Relaxed point defects in HfMgCu2Te4 (P-42m)

Each is one defect in a periodic cell, named by the atoms that it adds and removes. Nearby atoms may have rearranged, and its site needn't be the most stable one. Unless it was free, the lattice is the bulk crystal's, which may come from another functional.

One interstitial H atom (Cu12HHf6Mg6Te24, charge +1), loosely relaxed in r2SCAN+rVV10:
49
Lattice="5.9743 -5.9743 6.5679 5.9743 -5.9743 -6.5679 5.9743 11.9486 0" pbc="T T T"
Cu 8.962 -0.006 -6.558
Hf 5.999 -5.95 -6.546
Te 10.356 4.366 -5.049
Te 7.311 -4.139 -4.826
Mg 6.029 0.011 -3.286
Mg 11.942 -0.007 -3.28
Mg 11.813 5.88 -3.217
Te 7.565 -7.547 -1.57
Te 10.361 -4.359 -1.58
Te 7.609 -1.573 -1.563
Te 13.549 -1.586 -1.571
Te 4.405 1.578 -1.576
Te 10.378 1.604 -1.565
Te 7.571 4.378 -1.557
Te 7.49 10.308 -1.607
Te 16.322 1.57 -1.546
Te 10.34 7.57 -1.541
Cu 3.171 -0.267 -0.242
Cu 11.875 -8.893 -0.057
Hf 5.973 -5.967 0.016
Cu 8.953 -5.938 -0.023
Hf 11.953 -5.936 -0.006
Cu 6.006 -2.98 -0.031
Cu 11.962 -2.971 -0.006
Hf 6.033 0.016 0.012
Cu 8.997 0.019 0.017
Hf 11.964 0.011 0.002
Cu 14.933 -0.005 0.008
Cu 5.99 2.98 0.017
Cu 11.966 2.993 0.008
Hf 5.971 5.968 -0.001
Cu 8.958 5.963 0.025
Cu 5.966 8.933 0
H 2.14 0.449 0.889
Te 10.343 -7.521 1.573
Te 7.576 -4.369 1.564
Te 13.56 -4.366 1.557
Te 4.427 -1.611 1.564
Te 10.38 -1.585 1.568
Te 7.602 1.611 1.579
Te 13.557 1.596 1.574
Te 4.384 4.368 1.561
Te 10.375 4.385 1.579
Te 7.558 7.56 1.574
Mg 5.963 -5.936 3.272
Mg 5.994 0.044 3.287
Mg 11.966 0.002 3.288
Te 7.557 -1.579 4.994
Te 10.354 1.579 4.997

One interstitial H atom (Cu12HHf6Mg6Te24, charge -1), loosely relaxed in r2SCAN+rVV10:
49
Lattice="5.9743 -5.9743 6.5679 5.9743 -5.9743 -6.5679 5.9743 11.9486 0" pbc="T T T"
Te 7.551 -4.387 -5.046
Te 10.354 4.391 -5.033
Mg 5.975 -5.959 -3.322
Mg 11.922 -0.013 -3.321
Mg 5.926 0.05 -3.213
Te 7.567 -7.528 -1.585
Te 4.379 -4.373 -1.63
Te 13.516 -1.58 -1.575
Te 7.513 -1.525 -1.557
Te 10.359 1.608 -1.621
Te 16.316 1.6 -1.589
Te 7.558 4.406 -1.622
Te 7.531 10.353 -1.614
Te 10.269 -4.283 -1.486
Te 4.346 1.624 -1.522
Cu 11.939 3.015 -0.053
Cu 8.951 5.992 -0.062
Cu 11.95 -8.93 -0.044
Cu 8.937 -5.961 0.04
Hf 5.966 -5.927 -0.035
Hf 11.904 -5.931 -0.024
Cu 11.949 -2.955 0.038
Cu 5.947 -2.946 -0.047
Cu 2.967 -0.095 0.019
Cu 8.926 0.038 -0.036
Hf 11.917 0.025 -0.028
Cu 14.918 0.011 -0.018
Cu 6.061 2.999 0.016
Hf 5.949 5.969 -0.043
Cu 5.956 8.958 -0.037
Hf 5.873 0.098 0.212
Te 13.52 1.616 1.527
Te 4.372 4.385 1.521
Te 10.359 4.419 1.519
Te 7.538 7.546 1.53
Te 10.367 -7.551 1.564
Te 7.543 -4.358 1.554
Te 13.526 -4.393 1.565
Te 4.33 -1.784 1.571
Te 10.347 -1.556 1.556
H 4.917 1.043 1.582
Te 7.749 1.642 1.581
Mg 5.7 0.266 3.149
Mg 5.958 -5.949 3.251
Mg 11.934 0.032 3.253
Te 7.444 -1.485 4.894
Te 10.33 1.593 4.978
Cu 8.912 -0.016 6.528
Hf 11.937 5.983 6.531

One interstitial H atom (Cu12HHf6Mg6Te24, atomic moments summing to 0.7 μB), loosely relaxed in r2SCAN+rVV10:
49
Lattice="5.9743 -5.9743 6.5679 5.9743 -5.9743 -6.5679 5.9743 11.9486 0" pbc="T T T"
Cu 8.951 -0.009 -6.558
Te 10.445 4.391 -5.069
Te 7.169 -4.01 -4.632
Mg 6.008 -0.006 -3.289
Mg 11.944 -0.018 -3.28
Mg 11.811 5.933 -3.21
Te 7.502 10.24 -1.706
Te 7.565 -7.535 -1.566
Te 10.371 -4.33 -1.603
Te 7.608 -1.565 -1.551
Te 13.578 -1.576 -1.571
Te 4.392 1.561 -1.577
Te 10.394 1.605 -1.557
Te 10.441 -10.389 -1.527
Te 7.564 4.374 -1.549
Te 10.31 7.565 -1.503
Cu 3.141 -0.306 -0.283
Cu 5.991 8.937 -0.054
Cu 11.858 -8.873 0.014
Cu 8.939 -5.888 -0.047
Hf 11.93 -5.921 -0.009
Cu 6.005 -2.984 -0.023
Cu 11.975 -2.96 -0.016
Hf 6.015 0.007 0.007
Cu 8.998 0.027 0.022
Hf 11.992 0.014 0.002
Cu 14.992 -0.001 -0.001
Cu 5.968 2.975 0.011
Cu 11.99 2.995 0.02
Hf 5.96 5.965 0.006
Hf 11.935 5.979 0.026
Hf 0.224 0.06 0.074
Cu 8.949 5.947 0.054
H 2.023 0.282 0.684
Te 10.281 -7.458 1.554
Te 7.559 -4.368 1.569
Te 13.552 -4.369 1.563
Te 4.426 -1.614 1.552
Te 10.392 -1.576 1.567
Te 7.581 1.606 1.581
Te 13.596 1.586 1.567
Te 4.37 4.365 1.567
Te 10.372 4.363 1.588
Te 7.548 7.556 1.575
Mg 5.976 0.024 3.28
Mg 11.984 0.014 3.287
Mg 11.95 5.97 3.293
Te 7.534 -1.578 5.016
Te 10.345 1.564 4.992
